Relaxed structures: Fm-3m Al(100) on R-3m BaGeF6(10-10)

13 cells of Al(100) on 2 of BaGeF6(10-10), with [05-1] along [1-213]; the film is strained by +1.4% and −1.6% in the plane and +0.3% along its normal. The learned potential PET-MAD placed the film on the substrate, for up to three pairs of terminations. DFT then relaxed up to 6 Å on each side of the interface, with the rest of the substrate held and the rest of the film rigid, and the same atoms of each slab alone.

The interface (Al78Ba18F108Ge18), relaxed in r2SCAN+rVV10:
222
Lattice="7.0581 7.2708 0 -7.0581 7.2708 0 0 0 46.08" pbc="T T F"
F -2.4 7.27 6.994
F 4.658 7.27 6.994
F -0.122 1.234 7.67
F -0.108 6.05 7.665
F -0.122 8.505 7.67
F -0.108 13.32 7.665
Ge -1.219 7.272 8.336
Ge 5.839 7.272 8.336
Ba -4.795 7.275 8.532
Ba 2.263 7.275 8.532
F 0.053 3.642 9.138
F -2.29 5.995 9.104
F 4.768 5.995 9.104
F -2.299 8.539 9.11
F 4.759 8.539 9.11
F 0.053 10.912 9.138
F 2.269 2.406 9.695
F 2.269 4.872 9.699
F 2.269 9.676 9.695
F 2.269 12.143 9.699
F -0.186 7.273 9.857
F 6.872 7.273 9.857
Ba -2.286 3.637 10.528
Ge 1.195 3.638 10.483
Ba -2.286 10.908 10.528
Ge 1.195 10.909 10.483
F -4.623 7.273 11.222
F 2.435 7.273 11.222
F 0.179 2.378 11.284
F 0.178 4.895 11.288
F 0.179 9.649 11.284
F 0.178 12.166 11.288
F 2.341 3.635 11.877
F -2.462 6.026 11.927
F 4.596 6.026 11.927
F -2.465 8.516 11.93
F 4.593 8.516 11.93
F 2.341 10.906 11.877
Ba -0.016 7.274 12.616
Ba 7.042 7.274 12.616
Ge -3.533 7.27 12.667
Ge 3.525 7.27 12.667
F -2.255 3.635 13.309
F -2.255 10.906 13.309
F -4.608 6.017 13.382
F 2.45 6.017 13.382
F -4.608 8.525 13.382
F 2.45 8.525 13.382
F -0.097 2.381 14.033
F -0.098 4.889 14.033
F -0.098 9.652 14.033
F -0.097 12.16 14.033
F -2.45 7.271 14.106
F 4.608 7.271 14.106
Ge -1.176 3.635 14.757
Ba 2.353 3.635 14.757
Ge -1.176 10.906 14.757
Ba 2.353 10.906 14.757
F -6.961 7.271 15.408
F 0.098 7.271 15.408
F -2.255 2.381 15.481
F -2.255 4.889 15.481
F -2.255 9.652 15.481
F -2.255 12.16 15.481
F -4.803 6.017 16.132
F 2.255 6.017 16.132
F -4.803 8.525 16.132
F 2.255 8.525 16.132
F -0.097 3.635 16.205
F -0.097 10.906 16.205
Ge -5.882 7.271 16.856
Ba -2.353 7.271 16.856
Ge 1.176 7.271 16.856
Ba 4.705 7.271 16.856
F 2.45 3.635 17.507
F 2.45 10.906 17.507
F 0.097 1.254 17.58
F 0.098 6.017 17.58
F 0.097 8.525 17.58
F 0.097 13.288 17.58
F -2.45 4.889 18.231
F 4.608 4.889 18.231
F -2.45 9.652 18.231
F 4.608 9.652 18.231
F -4.803 7.271 18.304
F 2.255 7.271 18.304
Ge -3.529 3.635 18.955
Ba 0 3.635 18.955
Ge 3.529 3.635 18.955
Ba 0 10.906 18.955
F -2.255 7.271 19.606
F 4.803 7.271 19.606
F -4.608 4.889 19.679
F 2.45 4.889 19.679
F -4.608 9.652 19.679
F 2.45 9.652 19.679
F -0.097 1.254 20.33
F -0.098 6.017 20.33
F -0.097 8.525 20.33
F -0.098 13.288 20.33
F -2.45 3.635 20.402
F -2.45 10.906 20.402
Ge -1.176 7.27 21.047
Ba 2.352 7.275 21.045
Ba -4.701 7.276 21.057
Ge 5.886 7.27 21.052
F 0.021 3.647 21.827
F -2.249 6.014 21.754
F 4.81 6.024 21.787
F -2.245 8.524 21.765
F 4.814 8.519 21.789
F 0.018 10.927 21.827
F 2.19 2.404 22.388
F 2.169 4.918 22.429
F 2.175 9.659 22.399
F 2.179 12.178 22.418
F -0.097 7.264 22.497
F 6.958 7.267 22.502
Ba -2.404 3.631 23.151
Ge 1.171 3.637 23.224
Ba -2.403 10.926 23.156
Ge 1.17 10.915 23.222
F -4.56 7.311 23.745
F 2.636 7.298 23.717
F 0.115 2.38 23.998
F 0.098 4.859 24.029
F 0.103 9.672 24
F 0.108 12.153 24.022
F -2.425 6.021 24.436
F -2.424 8.564 24.478
F 2.335 10.902 24.549
F 2.333 3.625 24.554
F 4.699 6.045 24.716
F 4.689 8.553 24.718
Ba -6.928 7.275 25.245
Ge -3.49 7.279 25.212
Ba 0.046 7.276 25.201
Ge 3.512 7.295 25.287
F -4.565 6.029 25.89
F 2.406 6.042 25.885
F -4.563 8.511 25.941
F 2.388 8.52 25.903
F -2.307 7.251 26.55
F 4.482 7.31 26.882
Al 4.261 7.412 28.852
Al -0.627 3.5 29.011
Al 2.091 4.052 29.018
Al -4.409 8.54 29.046
Al 0.998 9.648 29.019
Al 3.711 10.225 29.02
Al -2.262 11.854 29.035
Al 0.45 12.453 29.021
Al -0.049 0.71 29.074
Al -3.894 5.732 29.054
Al -1.165 6.272 29.083
Al 1.53 6.854 29.057
Al -1.707 9.096 29.059
Al -1.724 1.817 31.002
Al 1.002 2.385 31.036
Al -2.255 4.605 31.044
Al 0.466 5.168 31.042
Al 3.181 5.743 31.009
Al 5.871 6.305 30.996
Al -5.511 6.847 31.047
Al -2.802 7.413 31.044
Al -0.081 7.98 31.049
Al 2.644 8.528 31.006
Al -0.625 10.777 31.034
Al 2.088 11.324 31.033
Al -3.349 10.214 31.05
Al -0.092 0.705 33.026
Al -0.632 3.492 33.029
Al 2.092 4.068 33.033
Al -3.885 5.737 33.036
Al -1.171 6.296 33.032
Al 1.55 6.856 33.029
Al 4.257 7.415 33.014
Al -4.43 8.533 33.036
Al -1.715 9.093 33.034
Al 1.008 9.65 33.029
Al 3.716 10.207 33.032
Al -2.26 11.895 33.029
Al 0.453 12.453 33.027
Al -1.715 1.823 35.01
Al 1 2.383 35.01
Al -2.258 4.62 35.01
Al 0.457 5.179 35.01
Al 3.172 5.739 35.01
Al 5.886 6.298 35.01
Al -5.515 6.857 35.01
Al -2.801 7.416 35.01
Al -0.086 7.976 35.01
Al 2.629 8.535 35.01
Al -3.344 10.213 35.01
Al -0.629 10.772 35.01
Al 2.086 11.332 35.01
Al -0.09 0.704 37.026
Al -0.633 3.501 37.026
Al 2.082 4.06 37.026
Al -3.89 5.738 37.026
Al -1.176 6.297 37.026
Al 1.539 6.856 37.026
Al 4.254 7.416 37.026
Al -4.433 8.534 37.026
Al -1.719 9.094 37.026
Al 0.996 9.653 37.026
Al 3.711 10.212 37.026
Al -2.261 11.89 37.026
Al 0.453 12.449 37.026
Al -1.718 1.821 39.057
Al 0.997 2.381 39.057
Al -2.261 4.618 39.057
Al 0.454 5.177 39.057
Al 3.168 5.736 39.057
Al 5.883 6.296 39.057
Al -5.519 6.855 39.057
Al -2.804 7.414 39.057
Al -0.089 7.973 39.057
Al 2.625 8.533 39.057
Al -3.347 10.211 39.057
Al -0.632 10.77 39.057
Al 2.082 11.329 39.057

The strained slab of Fm-3m Al(100) alone (Al78), relaxed in r2SCAN+rVV10:
78
Lattice="7.0581 7.2708 0 -7.0581 7.2708 0 0 0 24" pbc="T T F"
Al -0.107 0.739 7.04
Al -0.65 3.536 7.04
Al 2.065 4.095 7.04
Al -3.907 5.773 7.04
Al -1.193 6.332 7.04
Al 1.522 6.892 7.04
Al 4.237 7.451 7.04
Al -4.45 8.569 7.04
Al -1.736 9.129 7.04
Al 0.979 9.688 7.04
Al 3.694 10.247 7.04
Al -2.279 11.925 7.04
Al 0.436 12.485 7.04
Al -1.736 1.858 9.042
Al 0.979 2.417 9.042
Al -2.279 4.654 9.042
Al 0.436 5.214 9.042
Al 3.151 5.773 9.042
Al 5.865 6.332 9.042
Al -5.536 6.892 9.042
Al -2.822 7.451 9.042
Al -0.107 8.01 9.042
Al 2.608 8.569 9.042
Al -3.365 10.247 9.042
Al -0.65 10.807 9.042
Al 2.065 11.366 9.042
Al -0.107 0.739 11.035
Al -0.65 3.536 11.035
Al 2.065 4.095 11.035
Al -3.907 5.773 11.035
Al -1.193 6.332 11.035
Al 1.522 6.892 11.035
Al 4.237 7.451 11.035
Al -4.45 8.569 11.035
Al -1.736 9.129 11.035
Al 0.979 9.688 11.035
Al 3.694 10.247 11.035
Al -2.278 11.925 11.035
Al 0.436 12.485 11.035
Al -1.736 1.858 13.01
Al 0.979 2.417 13.01
Al -2.278 4.654 13.01
Al 0.436 5.214 13.01
Al 3.151 5.773 13.01
Al 5.865 6.332 13.01
Al -5.536 6.892 13.01
Al -2.821 7.451 13.01
Al -0.107 8.01 13.01
Al 2.608 8.569 13.01
Al -3.364 10.247 13.01
Al -0.65 10.807 13.01
Al 2.065 11.366 13.01
Al -0.11 0.739 15.026
Al -0.653 3.535 15.026
Al 2.061 4.095 15.026
Al -3.911 5.772 15.026
Al -1.196 6.332 15.026
Al 1.518 6.891 15.026
Al 4.233 7.45 15.026
Al -4.454 8.569 15.026
Al -1.739 9.128 15.026
Al 0.975 9.688 15.026
Al 3.69 10.247 15.026
Al -2.282 11.925 15.026
Al 0.432 12.484 15.026
Al -1.739 1.856 17.057
Al 0.976 2.415 17.057
Al -2.282 4.652 17.057
Al 0.433 5.212 17.057
Al 3.148 5.771 17.057
Al 5.862 6.33 17.057
Al -5.539 6.889 17.057
Al -2.825 7.449 17.057
Al -0.11 8.008 17.057
Al 2.605 8.567 17.057
Al -3.368 10.245 17.057
Al -0.653 10.805 17.057
Al 2.062 11.364 17.057
